Relaxed structures from a DFT study of Re on Rh's site at the coherent twin boundary on (111) in Rh (Fm-3m)

They can include metastable forms and reference structures, such as a clean host or a free molecule. Learned potentials proposed many of the starting structures, and made any amorphous part.

A guest at one site (ReRh191), relaxed in r2SCAN:
192
Lattice="8.0634 -4.6554 0 0 9.3109 0 0 0 35.1183" pbc="T T T"
Rh 2.688 0.001 -0.002
Rh 5.377 -0.001 0
Rh 1.344 2.327 -0.002
Rh 4.031 2.327 -0.002
Rh 2.688 4.657 0
Rh 8.062 4.654 0
Rh 5.376 -3.104 2.192
Rh 1.345 -0.775 2.193
Rh 4.03 -0.775 2.193
Rh 6.716 -0.774 2.188
Rh 0.002 1.552 2.193
Rh 2.688 1.552 2.198
Rh 5.374 1.552 2.193
Rh 1.344 3.878 2.193
Rh 4.031 3.878 2.193
Rh 6.723 3.881 2.188
Rh 0 6.207 2.192
Rh 2.688 6.204 2.188
Rh 6.722 -3.878 4.39
Rh 5.373 -1.551 4.39
Rh 8.054 -1.547 4.372
Rh 1.345 0.777 4.397
Rh 4.03 0.777 4.397
Rh 6.718 0.778 4.39
Rh 2.688 3.102 4.397
Rh 5.385 3.109 4.372
Rh 1.343 5.429 4.39
Rh 4.032 5.429 4.39
Rh 2.688 7.748 4.372
Rh 0.003 7.76 4.39
Rh 4.03 -2.325 6.577
Rh 6.722 -2.328 6.577
Rh 2.688 0.018 6.61
Rh 5.386 -0.006 6.572
Rh 1.36 2.319 6.61
Rh 4.016 2.319 6.61
Rh 6.717 2.328 6.577
Rh 8.053 4.65 6.572
Rh 0.001 4.653 6.577
Rh 2.688 4.667 6.572
Rh 5.374 4.653 6.577
Rh 1.345 6.986 6.577
Rh 5.376 -3.104 8.777
Rh 1.348 -0.761 8.777
Rh 4.027 -0.761 8.777
Rh 6.723 -0.778 8.777
Rh 0.015 1.548 8.777
Rh 5.361 1.548 8.777
Re 2.688 1.552 8.777
Rh 1.355 3.868 8.777
Rh 4.021 3.868 8.777
Rh 6.716 3.878 8.777
Rh 0 6.207 8.777
Rh 2.688 6.211 8.777
Rh 2.688 0.018 10.945
Rh 1.36 2.319 10.945
Rh 4.016 2.319 10.945
Rh 4.03 -2.325 10.978
Rh 6.722 -2.328 10.978
Rh 5.386 -0.006 10.982
Rh 6.717 2.328 10.978
Rh 8.053 4.65 10.982
Rh 0.001 4.653 10.978
Rh 2.688 4.667 10.982
Rh 5.374 4.653 10.978
Rh 1.345 6.986 10.978
Rh 6.722 -3.878 13.165
Rh 5.373 -1.551 13.165
Rh 8.054 -1.547 13.182
Rh 1.345 0.777 13.157
Rh 4.03 0.777 13.157
Rh 6.718 0.778 13.165
Rh 2.688 3.102 13.157
Rh 5.385 3.109 13.182
Rh 1.343 5.429 13.165
Rh 4.032 5.429 13.165
Rh 2.688 7.748 13.182
Rh 0.003 7.76 13.165
Rh 5.376 -3.104 15.362
Rh 1.345 -0.775 15.362
Rh 4.03 -0.775 15.362
Rh 6.716 -0.774 15.367
Rh 0.002 1.552 15.362
Rh 2.688 1.552 15.356
Rh 5.374 1.552 15.362
Rh 1.344 3.878 15.362
Rh 4.031 3.878 15.362
Rh 6.723 3.881 15.367
Rh 0 6.207 15.362
Rh 2.688 6.204 15.367
Rh 4.032 -2.327 17.559
Rh 6.72 -2.328 17.559
Rh 2.688 0.001 17.557
Rh 5.377 -0.001 17.554
Rh 1.344 2.327 17.557
Rh 4.031 2.327 17.557
Rh 6.719 2.327 17.559
Rh 0 4.655 17.559
Rh 2.688 4.657 17.554
Rh 5.375 4.655 17.559
Rh 8.062 4.654 17.554
Rh 1.344 6.983 17.559
Rh 6.72 -3.88 19.753
Rh 2.688 -1.551 19.753
Rh 5.376 -1.552 19.753
Rh 1.344 0.776 19.752
Rh 4.031 0.776 19.752
Rh 6.719 0.776 19.753
Rh 0 3.103 19.753
Rh 2.688 3.103 19.752
Rh 5.375 3.103 19.753
Rh 1.344 5.431 19.753
Rh 4.032 5.431 19.753
Rh 0 7.759 19.753
Rh 5.376 -3.104 21.949
Rh 1.344 -0.776 21.949
Rh 4.032 -0.776 21.949
Rh 6.719 -0.776 21.949
Rh 0 1.552 21.949
Rh 5.375 1.552 21.949
Rh 1.344 3.879 21.949
Rh 4.032 3.879 21.949
Rh 6.72 3.88 21.949
Rh 0 6.207 21.949
Rh 2.688 6.207 21.949
Rh 2.688 1.552 21.952
Rh 4.032 -2.328 24.136
Rh 6.72 -2.328 24.136
Rh 0 0 24.136
Rh 2.688 0 24.137
Rh 5.376 0 24.136
Rh 1.344 2.328 24.137
Rh 4.032 2.328 24.137
Rh 6.719 2.328 24.136
Rh 0 4.655 24.136
Rh 2.688 4.656 24.136
Rh 5.376 4.655 24.136
Rh 1.344 6.983 24.136
Rh 6.719 -3.88 26.336
Rh 2.688 -1.552 26.336
Rh 5.376 -1.552 26.336
Rh 1.344 0.776 26.336
Rh 4.031 0.776 26.336
Rh 6.72 0.776 26.336
Rh 0 3.104 26.336
Rh 2.688 3.103 26.336
Rh 5.376 3.104 26.336
Rh 1.344 5.432 26.336
Rh 4.032 5.432 26.336
Rh 0 7.759 26.336
Rh 4.032 -2.328 28.537
Rh 6.72 -2.328 28.537
Rh 0 0 28.537
Rh 2.688 0 28.536
Rh 5.376 0 28.537
Rh 1.344 2.328 28.536
Rh 4.032 2.328 28.536
Rh 6.719 2.328 28.537
Rh 0 4.655 28.537
Rh 2.688 4.656 28.537
Rh 5.376 4.655 28.537
Rh 1.344 6.983 28.537
Rh 5.376 -3.104 30.724
Rh 1.344 -0.776 30.724
Rh 4.032 -0.776 30.724
Rh 6.719 -0.776 30.724
Rh 0 1.552 30.724
Rh 2.688 1.552 30.721
Rh 5.375 1.552 30.724
Rh 1.344 3.879 30.724
Rh 4.032 3.879 30.724
Rh 6.72 3.88 30.724
Rh 0 6.207 30.724
Rh 2.688 6.207 30.724
Rh 6.72 -3.88 32.92
Rh 2.688 -1.551 32.92
Rh 5.376 -1.552 32.92
Rh 1.344 0.776 32.921
Rh 4.031 0.776 32.921
Rh 6.719 0.776 32.92
Rh 0 3.103 32.92
Rh 2.688 3.103 32.921
Rh 5.375 3.103 32.92
Rh 1.344 5.431 32.92
Rh 4.032 5.431 32.92
Rh 0 7.759 32.92
Rh 4.032 -2.327 35.114
Rh 6.72 -2.328 35.114
Rh 6.719 2.327 35.114
Rh 0 4.655 35.114
Rh 5.375 4.655 35.114
Rh 1.344 6.983 35.114

A guest at one site (ReRh191), relaxed in r2SCAN:
192
Lattice="8.0634 -4.6554 0 0 9.3109 0 0 0 35.1183" pbc="T T T"
Rh 0 0 0.001
Rh 5.376 0 -0.002
Rh 2.688 4.655 -0.002
Rh 5.367 -3.099 2.177
Rh 1.342 -0.775 2.198
Rh 4.029 -0.774 2.194
Rh 6.719 -0.779 2.194
Rh 0 1.55 2.198
Rh 2.696 1.557 2.177
Rh 5.378 1.553 2.194
Rh 1.344 3.876 2.194
Rh 4.034 3.881 2.194
Rh 6.721 3.881 2.198
Rh 0 6.197 2.177
Rh 2.685 6.209 2.194
Rh 6.733 -3.887 4.409
Rh 2.697 -1.557 4.385
Rh 5.376 -1.553 4.392
Rh 1.331 0.768 4.409
Rh 4.031 0.776 4.392
Rh 6.72 0.777 4.392
Rh 0 3.114 4.385
Rh 2.688 3.103 4.392
Rh 5.367 3.099 4.385
Rh 1.343 5.432 4.392
Rh 4.033 5.432 4.392
Rh 0 7.774 4.409
Rh 6.733 -2.352 6.577
Rh 4.032 -2.328 6.576
Re 0 0 6.6
Rh 2.66 0 6.577
Rh 5.376 0 6.58
Rh 1.33 2.303 6.577
Rh 4.031 2.328 6.576
Rh 6.734 2.352 6.577
Rh 0 4.656 6.576
Rh 2.688 4.655 6.58
Rh 5.404 4.656 6.577
Rh 1.33 7.007 6.577
Rh 5.367 -3.099 8.785
Rh 1.346 -0.777 8.76
Rh 4.032 -0.776 8.774
Rh 6.719 -0.776 8.774
Rh 0 1.555 8.76
Rh 2.696 1.557 8.785
Rh 5.375 1.551 8.774
Rh 1.344 3.88 8.774
Rh 4.031 3.88 8.774
Rh 6.717 3.878 8.76
Rh 0 6.198 8.785
Rh 2.688 6.207 8.774
Rh 4.028 -2.326 10.981
Rh 6.717 -2.331 10.978
Rh 0 0 10.978
Rh 2.687 0.004 10.978
Rh 5.376 0 10.979
Rh 1.347 2.325 10.978
Rh 4.035 2.33 10.981
Rh 6.724 2.327 10.978
Rh 0 4.651 10.981
Rh 2.688 4.655 10.979
Rh 5.377 4.659 10.978
Rh 1.34 6.982 10.978
Rh 6.72 -3.88 13.165
Rh 2.687 -1.551 13.164
Rh 5.374 -1.551 13.168
Rh 1.344 0.776 13.165
Rh 4.033 0.777 13.168
Rh 6.72 0.774 13.168
Rh 0 3.102 13.164
Rh 2.689 3.104 13.168
Rh 5.377 3.104 13.164
Rh 1.344 5.43 13.168
Rh 4.03 5.432 13.168
Rh 0 7.759 13.165
Rh 5.376 -3.104 15.362
Rh 1.344 -0.776 15.362
Rh 4.032 -0.776 15.362
Rh 6.72 -0.776 15.362
Rh 0 1.551 15.362
Rh 2.688 1.552 15.362
Rh 5.375 1.552 15.362
Rh 1.344 3.88 15.362
Rh 4.031 3.879 15.362
Rh 6.72 3.88 15.362
Rh 0 6.207 15.362
Rh 2.688 6.207 15.362
Rh 4.032 -2.328 17.557
Rh 6.72 -2.328 17.557
Rh 0 0 17.558
Rh 2.688 0 17.557
Rh 5.376 0 17.558
Rh 1.344 2.328 17.557
Rh 4.032 2.328 17.557
Rh 6.72 2.328 17.557
Rh 0 4.655 17.557
Rh 2.688 4.655 17.558
Rh 5.376 4.655 17.557
Rh 1.344 6.983 17.557
Rh 6.72 -3.88 19.753
Rh 2.688 -1.552 19.752
Rh 5.376 -1.552 19.752
Rh 1.344 0.776 19.753
Rh 4.032 0.776 19.752
Rh 6.719 0.776 19.752
Rh 0 3.104 19.752
Rh 2.688 3.104 19.752
Rh 5.375 3.104 19.752
Rh 1.344 5.431 19.752
Rh 4.032 5.431 19.752
Rh 0 7.759 19.753
Rh 5.376 -3.104 21.949
Rh 1.344 -0.776 21.949
Rh 4.032 -0.776 21.949
Rh 6.72 -0.776 21.949
Rh 0 1.552 21.949
Rh 2.688 1.552 21.949
Rh 5.376 1.552 21.949
Rh 1.344 3.88 21.949
Rh 4.032 3.879 21.949
Rh 6.72 3.88 21.949
Rh 0 6.207 21.949
Rh 2.688 6.207 21.949
Rh 4.032 -2.328 24.136
Rh 6.719 -2.328 24.136
Rh 0 0 24.136
Rh 2.688 0 24.136
Rh 5.376 0 24.136
Rh 1.344 2.328 24.136
Rh 4.032 2.328 24.136
Rh 6.72 2.328 24.136
Rh 0 4.656 24.136
Rh 2.688 4.655 24.136
Rh 5.376 4.655 24.136
Rh 1.344 6.983 24.136
Rh 6.72 -3.88 26.336
Rh 2.688 -1.552 26.336
Rh 5.376 -1.552 26.336
Rh 1.344 0.776 26.336
Rh 4.032 0.776 26.336
Rh 6.719 0.776 26.336
Rh 0 3.104 26.336
Rh 2.688 3.104 26.336
Rh 5.376 3.104 26.336
Rh 1.344 5.431 26.336
Rh 4.032 5.431 26.336
Rh 0 7.759 26.336
Rh 4.031 -2.327 28.536
Rh 6.72 -2.328 28.536
Rh 0 0 28.534
Rh 2.688 0 28.536
Rh 5.376 0 28.537
Rh 1.344 2.328 28.536
Rh 4.032 2.328 28.536
Rh 6.72 2.328 28.536
Rh 0 4.655 28.536
Rh 2.688 4.655 28.537
Rh 5.376 4.655 28.536
Rh 1.344 6.983 28.536
Rh 5.376 -3.104 30.723
Rh 1.343 -0.776 30.724
Rh 4.031 -0.776 30.724
Rh 6.72 -0.776 30.724
Rh 0 1.551 30.724
Rh 2.687 1.551 30.723
Rh 5.376 1.552 30.724
Rh 1.344 3.879 30.724
Rh 4.032 3.879 30.724
Rh 6.72 3.88 30.724
Rh 0 6.208 30.723
Rh 2.688 6.208 30.724
Rh 6.72 -3.88 32.921
Rh 2.689 -1.553 32.923
Rh 5.375 -1.552 32.918
Rh 1.344 0.776 32.921
Rh 4.032 0.776 32.918
Rh 6.72 0.776 32.918
Rh 0 3.105 32.923
Rh 2.688 3.103 32.918
Rh 5.374 3.103 32.923
Rh 1.344 5.431 32.918
Rh 4.032 5.432 32.918
Rh 0 7.759 32.921
Rh 4.03 -2.327 35.112
Rh 6.72 -2.328 35.114
Rh 2.687 0 35.114
Rh 1.344 2.327 35.114
Rh 4.034 2.329 35.112
Rh 6.72 2.328 35.114
Rh 0 4.653 35.112
Rh 5.376 4.656 35.114
Rh 1.343 6.984 35.114

A guest at one site (ReRh191), relaxed in r2SCAN:
192
Lattice="8.0634 -4.6554 0 0 9.3109 0 0 0 35.1183" pbc="T T T"
Rh 4.029 -2.326 -0.002
Rh 0.002 0.001 0
Rh 2.686 0.001 0
Rh 5.373 0.002 -0.002
Rh 1.344 2.326 0
Rh 6.722 2.329 -0.002
Rh 0 4.653 -0.002
Rh 2.688 4.653 -0.002
Rh 5.378 4.657 -0.002
Rh 5.376 -3.103 2.194
Rh 1.344 -0.762 2.212
Rh 4.04 -0.781 2.188
Rh 6.719 -0.777 2.194
Rh 0.012 1.545 2.212
Rh 2.676 1.545 2.212
Rh 5.375 1.553 2.194
Rh 1.344 3.889 2.188
Rh 4.032 3.878 2.194
Rh 6.711 3.875 2.188
Rh 0.001 6.207 2.194
Rh 2.687 6.207 2.194
Rh 6.745 -3.879 4.39
Rh 5.375 -1.552 4.39
Rh 2.675 -1.53 4.39
Re 1.344 0.776 4.389
Rh 4.006 0.776 4.39
Rh 6.72 0.776 4.389
Rh 0.012 3.081 4.39
Rh 2.675 3.081 4.39
Rh 5.376 3.104 4.39
Rh 1.344 5.431 4.39
Rh 4.032 5.431 4.389
Rh 0.013 7.781 4.39
Rh 4.031 -2.326 6.576
Rh 6.711 -2.323 6.582
Rh 0.014 0.008 6.558
Rh 2.674 0.008 6.558
Rh 5.374 0 6.576
Rh 1.344 2.311 6.558
Rh 4.04 2.333 6.582
Rh 6.72 2.329 6.576
Rh 0.001 4.655 6.576
Rh 2.687 4.655 6.576
Rh 5.377 4.655 6.576
Rh 1.344 6.973 6.582
Rh 5.377 -3.105 8.778
Rh 1.344 -0.774 8.773
Rh 4.04 -0.781 8.795
Rh 6.722 -0.777 8.778
Rh 0.001 1.551 8.773
Rh 2.686 1.551 8.773
Rh 5.374 1.55 8.778
Rh 1.344 3.889 8.795
Rh 4.03 3.879 8.778
Rh 6.711 3.875 8.795
Rh 0 6.209 8.778
Rh 2.688 6.209 8.778
Rh 4.033 -2.329 10.982
Rh 6.72 -2.328 10.98
Rh 0 0 10.975
Rh 2.688 0 10.975
Rh 5.377 0 10.982
Rh 1.344 2.328 10.975
Rh 4.031 2.327 10.98
Rh 6.719 2.326 10.982
Rh -0.001 4.657 10.982
Rh 2.688 4.657 10.982
Rh 5.374 4.655 10.982
Rh 1.344 6.984 10.98
Rh 6.72 -3.879 13.167
Rh 2.687 -1.551 13.167
Rh 5.375 -1.551 13.168
Rh 1.344 0.776 13.164
Rh 4.031 0.776 13.167
Rh 6.72 0.776 13.163
Rh 0 3.103 13.167
Rh 2.688 3.103 13.167
Rh 5.376 3.104 13.168
Rh 1.344 5.431 13.168
Rh 4.032 5.431 13.163
Rh 0.001 7.76 13.167
Rh 5.376 -3.104 15.363
Rh 1.344 -0.776 15.363
Rh 4.032 -0.776 15.363
Rh 6.72 -0.776 15.363
Rh 0 1.552 15.363
Rh 2.688 1.552 15.363
Rh 5.375 1.552 15.363
Rh 1.344 3.88 15.363
Rh 4.031 3.879 15.363
Rh 6.719 3.879 15.363
Rh 0 6.208 15.363
Rh 2.688 6.208 15.363
Rh 4.032 -2.328 17.557
Rh 6.72 -2.328 17.558
Rh 0 0 17.557
Rh 2.688 0 17.557
Rh 5.376 0 17.557
Rh 1.344 2.328 17.557
Rh 4.031 2.328 17.558
Rh 6.719 2.328 17.557
Rh 0 4.656 17.557
Rh 2.688 4.656 17.557
Rh 5.375 4.655 17.557
Rh 1.344 6.984 17.558
Rh 6.719 -3.88 19.753
Rh 2.688 -1.552 19.753
Rh 5.376 -1.552 19.753
Rh 1.344 0.776 19.753
Rh 4.032 0.776 19.753
Rh 6.72 0.776 19.752
Rh 0 3.104 19.753
Rh 2.688 3.104 19.753
Rh 5.376 3.104 19.753
Rh 1.344 5.431 19.753
Rh 4.032 5.431 19.752
Rh 0 7.759 19.753
Rh 5.376 -3.104 21.949
Rh 1.344 -0.776 21.949
Rh 4.032 -0.776 21.949
Rh 6.72 -0.776 21.949
Rh 0 1.552 21.949
Rh 2.688 1.552 21.949
Rh 5.376 1.552 21.949
Rh 1.344 3.88 21.949
Rh 4.032 3.88 21.949
Rh 6.72 3.88 21.949
Rh 0 6.207 21.949
Rh 2.688 6.207 21.949
Rh 4.032 -2.328 24.136
Rh 6.719 -2.328 24.136
Rh 0 0 24.136
Rh 2.688 0 24.136
Rh 5.376 0 24.136
Rh 1.344 2.328 24.136
Rh 4.032 2.328 24.136
Rh 6.72 2.328 24.136
Rh 0 4.655 24.136
Rh 2.688 4.655 24.136
Rh 5.376 4.655 24.136
Rh 1.344 6.983 24.136
Rh 6.72 -3.879 26.336
Rh 2.687 -1.552 26.336
Rh 5.376 -1.552 26.336
Rh 1.344 0.776 26.334
Rh 4.031 0.776 26.336
Rh 6.72 0.776 26.336
Rh 0 3.103 26.336
Rh 2.688 3.103 26.336
Rh 5.376 3.104 26.336
Rh 1.344 5.431 26.336
Rh 4.032 5.431 26.336
Rh 0 7.759 26.336
Rh 4.032 -2.327 28.536
Rh 6.72 -2.328 28.535
Rh 0 0 28.536
Rh 2.687 0 28.536
Rh 5.375 0 28.536
Rh 1.344 2.327 28.536
Rh 4.031 2.327 28.535
Rh 6.72 2.328 28.536
Rh 0 4.655 28.536
Rh 2.688 4.655 28.536
Rh 5.376 4.655 28.536
Rh 1.344 6.984 28.535
Rh 5.376 -3.103 30.721
Rh 1.344 -0.776 30.723
Rh 4.033 -0.777 30.726
Rh 6.719 -0.776 30.721
Rh 0 1.552 30.723
Rh 2.687 1.552 30.723
Rh 5.376 1.552 30.721
Rh 1.344 3.881 30.726
Rh 4.032 3.879 30.721
Rh 6.718 3.879 30.726
Rh 0 6.207 30.721
Rh 2.688 6.207 30.721
Rh 6.72 -3.879 32.918
Rh 2.687 -1.551 32.918
Rh 5.373 -1.55 32.916
Rh 1.344 0.776 32.923
Rh 4.031 0.776 32.918
Rh 6.72 0.776 32.92
Rh 0 3.103 32.918
Rh 2.688 3.103 32.918
Rh 5.378 3.105 32.916
Rh 1.344 5.429 32.916
Rh 4.032 5.431 32.92
Rh 0.001 7.759 32.918
Rh 6.711 -2.323 35.099
Rh 4.04 2.333 35.099
Rh 1.344 6.973 35.099

A guest at one site (ReRh191), relaxed in r2SCAN:
192
Lattice="8.0634 -4.6554 0 0 9.3109 0 0 0 35.1183" pbc="T T T"
Rh 4.031 -2.327 -0.001
Rh 6.721 -2.327 -0.001
Rh 2.688 0.014 0.017
Rh 1.356 2.321 0.017
Rh 4.02 2.321 0.017
Rh 6.719 2.328 -0.001
Rh 0 4.654 -0.001
Rh 5.376 4.654 -0.001
Rh 1.345 6.984 -0.001
Rh 5.376 -3.104 2.193
Rh 1.357 -0.753 2.193
Rh 4.019 -0.753 2.193
Rh 6.719 -0.776 2.193
Rh 0.026 1.552 2.193
Re 2.688 1.552 2.191
Rh 5.35 1.552 2.193
Rh 1.357 3.857 2.193
Rh 4.019 3.857 2.193
Rh 6.72 3.88 2.193
Rh 0 6.207 2.193
Rh 2.688 6.207 2.193
Rh 6.721 -3.88 4.388
Rh 5.375 -1.55 4.388
Rh 8.055 -1.547 4.394
Rh 1.356 0.783 4.37
Rh 4.019 0.783 4.37
Rh 6.718 0.775 4.388
Rh 2.688 3.089 4.37
Rh 5.384 3.109 4.394
Rh 1.345 5.43 4.388
Rh 4.031 5.43 4.388
Rh 2.688 7.749 4.394
Rh 0 7.761 4.388
Rh 4.032 -2.325 6.577
Rh 6.722 -2.329 6.577
Rh 2.688 0.002 6.574
Rh 5.384 -0.005 6.593
Rh 1.346 2.327 6.574
Rh 4.03 2.327 6.574
Rh 6.717 2.326 6.577
Rh 0.003 4.654 6.577
Rh 2.688 4.665 6.593
Rh 5.373 4.654 6.577
Rh 8.055 4.651 6.593
Rh 1.344 6.986 6.577
Rh 5.376 -3.104 8.777
Rh 1.344 -0.776 8.78
Rh 4.032 -0.776 8.78
Rh 6.719 -0.775 8.782
Rh 0 1.552 8.78
Rh 2.688 1.552 8.776
Rh 5.376 1.552 8.78
Rh 1.344 3.88 8.78
Rh 4.032 3.88 8.78
Rh 6.72 3.88 8.782
Rh 0 6.207 8.777
Rh 2.688 6.206 8.782
Rh 4.031 -2.328 10.979
Rh 6.72 -2.327 10.979
Rh 0 0 10.98
Rh 2.688 0.001 10.978
Rh 5.376 0 10.98
Rh 1.344 2.327 10.978
Rh 4.031 2.327 10.978
Rh 6.719 2.328 10.979
Rh 0 4.655 10.979
Rh 2.688 4.655 10.98
Rh 5.376 4.655 10.979
Rh 1.345 6.983 10.979
Rh 6.72 -3.88 13.166
Rh 2.688 -1.552 13.166
Rh 5.376 -1.552 13.166
Rh 1.344 0.776 13.166
Rh 4.032 0.776 13.166
Rh 6.72 0.776 13.166
Rh 0 3.104 13.166
Rh 2.688 3.103 13.166
Rh 5.376 3.104 13.166
Rh 1.344 5.431 13.166
Rh 4.032 5.431 13.166
Rh 0 7.759 13.166
Rh 5.376 -3.104 15.362
Rh 1.344 -0.776 15.362
Rh 4.032 -0.776 15.362
Rh 6.72 -0.776 15.363
Rh 0 1.552 15.362
Rh 2.688 1.552 15.362
Rh 5.376 1.552 15.362
Rh 1.344 3.88 15.362
Rh 4.032 3.88 15.362
Rh 6.719 3.879 15.363
Rh 0 6.207 15.362
Rh 2.688 6.207 15.363
Rh 4.032 -2.328 17.557
Rh 6.72 -2.328 17.557
Rh 0 0 17.558
Rh 2.688 0 17.557
Rh 5.376 0 17.558
Rh 1.344 2.328 17.557
Rh 4.032 2.328 17.557
Rh 6.719 2.328 17.557
Rh 0 4.655 17.557
Rh 2.688 4.656 17.558
Rh 5.376 4.655 17.557
Rh 1.344 6.983 17.557
Rh 6.72 -3.879 19.753
Rh 2.688 -1.552 19.752
Rh 5.376 -1.552 19.753
Rh 1.344 0.776 19.752
Rh 4.032 0.776 19.752
Rh 6.719 0.776 19.753
Rh 0 3.104 19.752
Rh 2.688 3.104 19.752
Rh 5.376 3.104 19.752
Rh 1.344 5.431 19.753
Rh 4.032 5.431 19.753
Rh 0 7.759 19.753
Rh 5.376 -3.104 21.949
Rh 1.344 -0.776 21.949
Rh 4.032 -0.776 21.949
Rh 6.719 -0.776 21.949
Rh 0 1.552 21.949
Rh 2.688 1.552 21.948
Rh 5.376 1.552 21.949
Rh 1.344 3.879 21.949
Rh 4.032 3.879 21.949
Rh 6.72 3.88 21.949
Rh 0 6.207 21.949
Rh 2.688 6.207 21.949
Rh 4.032 -2.328 24.136
Rh 6.72 -2.328 24.136
Rh 0 0 24.136
Rh 2.688 0 24.135
Rh 5.376 0 24.136
Rh 1.344 2.328 24.135
Rh 4.032 2.328 24.135
Rh 6.719 2.328 24.136
Rh 0 4.655 24.136
Rh 2.688 4.656 24.136
Rh 5.375 4.655 24.136
Rh 1.344 6.983 24.136
Rh 6.72 -3.88 26.336
Rh 2.688 -1.551 26.335
Rh 5.376 -1.552 26.336
Rh 1.345 0.776 26.336
Rh 4.031 0.776 26.336
Rh 6.719 0.776 26.336
Rh 0.001 3.103 26.335
Rh 2.688 3.103 26.336
Rh 5.375 3.103 26.335
Rh 1.344 5.431 26.336
Rh 4.031 5.431 26.336
Rh 0 7.759 26.336
Rh 4.032 -2.328 28.533
Rh 6.72 -2.328 28.533
Rh 2.688 0 28.536
Rh 5.377 -0.001 28.538
Rh 1.344 2.327 28.536
Rh 4.031 2.327 28.536
Rh 6.72 2.328 28.533
Rh 0 4.655 28.533
Rh 2.688 4.657 28.538
Rh 5.376 4.655 28.533
Rh 8.062 4.655 28.538
Rh 1.344 6.983 28.533
Rh 5.376 -3.104 30.723
Rh 1.345 -0.776 30.722
Rh 4.031 -0.776 30.722
Rh 6.717 -0.775 30.719
Rh 0.001 1.552 30.722
Rh 2.688 1.552 30.727
Rh 5.375 1.552 30.722
Rh 1.344 3.879 30.722
Rh 4.032 3.879 30.722
Rh 6.722 3.881 30.719
Rh 0 6.207 30.723
Rh 2.688 6.205 30.719
Rh 6.722 -3.878 32.92
Rh 5.373 -1.55 32.92
Rh 8.055 -1.547 32.904
Rh 1.346 0.777 32.923
Rh 4.03 0.777 32.923
Rh 6.717 0.778 32.92
Rh 2.688 3.102 32.923
Rh 5.384 3.109 32.904
Rh 1.344 5.428 32.92
Rh 4.032 5.428 32.92
Rh 2.688 7.749 32.904
Rh 0.003 7.76 32.92
Rh 5.384 -0.005 35.111
Rh 2.688 4.665 35.111
Rh 8.055 4.651 35.111
